Relaxed structures from a DFT study of gaseous TaCl5(PH3); name: pentachloro(phosphine)tantalum

They can include metastable forms and fragments. An ion may have rearranged or come apart. Learned potentials proposed many of the starting structures.

The neutral form of TaCl5(PH3) (5 Cl, 3 H, 1 P and 1 Ta atoms, singlet), relaxed in ωB97X-D3(BJ):
10
pbc="F F F"
Ta -0.257 -0.322 1.1
Cl 1.566 0.99 1.682
Cl 1.232 -2.021 0.534
Cl -1.9 -1.406 -0.159
Cl -0.869 -1.062 3.159
Cl -1.545 1.612 1.008
P 0.348 0.43 -1.381
H 1.502 1.198 -1.6
H 0.542 -0.616 -2.294
H -0.617 1.197 -2.049

The cation of TaCl5(PH3) (5 Cl, 3 H, 1 P and 1 Ta atoms, charge +1, doublet), relaxed in ωB97X-D3(BJ):
10
pbc="F F F"
Ta 0.877 -0.905 1.433
Cl -0.98 0.405 1.499
Cl 0.768 -3.051 0.828
Cl 0.808 -0.433 -1.052
Cl 2.899 0.032 1.4
Cl 0.831 -1.29 3.636
P -0.984 1.216 -1.674
H -0.595 1.263 -3.017
H -1.587 2.468 -1.427
H -2.036 0.297 -1.627

The anion of TaCl5(PH3) (5 Cl, 3 H, 1 P and 1 Ta atoms, charge -1, doublet), relaxed in ωB97X-D3(BJ):
10
pbc="F F F"
Ta -0.215 -0.299 1.052
Cl 1.67 1.034 1.552
Cl 1.242 -2.204 0.729
Cl -1.863 -1.355 -0.321
Cl -0.915 -1.082 3.171
Cl -1.627 1.66 1.216
P 0.341 0.434 -1.37
H 1.422 1.29 -1.656
H 0.615 -0.588 -2.297
H -0.67 1.11 -2.076

The neutral form of TaCl4(PH3) (4 Cl, 3 H, 1 P and 1 Ta atoms, doublet), relaxed in ωB97X-D3(BJ):
9
pbc="F F F"
Ta 0.552 0.658 0.892
Cl -1.575 1.519 1.122
Cl 2.151 0.942 -0.746
Cl 0.706 -1.438 1.848
Cl 1.557 1.983 2.507
P -0.628 -0.664 -1.047
H 0.105 -1.686 -1.673
H -1.803 -1.364 -0.729
H -1.066 0.049 -2.175

The cation of TaCl4(PH3) (4 Cl, 3 H, 1 P and 1 Ta atoms, charge +1, singlet), relaxed in ωB97X-D3(BJ):
9
pbc="F F F"
Ta 0.52 0.813 0.823
Cl -1.558 1.645 0.781
Cl 1.838 1.214 -0.941
Cl 0.857 -1.087 1.957
Cl 1.439 2.247 2.272
P -0.586 -0.915 -0.926
H 0.269 -1.906 -1.428
H -1.668 -1.665 -0.443
H -1.11 -0.347 -2.095

The anion of TaCl4(PH3) (4 Cl, 3 H, 1 P and 1 Ta atoms, charge -1, triplet), relaxed in ωB97X-D3(BJ):
9
pbc="F F F"
Ta 0.518 0.594 0.841
Cl -1.547 1.795 0.955
Cl 2.107 1.166 -0.851
Cl 0.689 -1.529 1.929
Cl 1.612 1.846 2.61
P -0.605 -0.693 -0.982
H 0.097 -1.708 -1.671
H -1.769 -1.447 -0.708
H -1.101 -0.023 -2.123
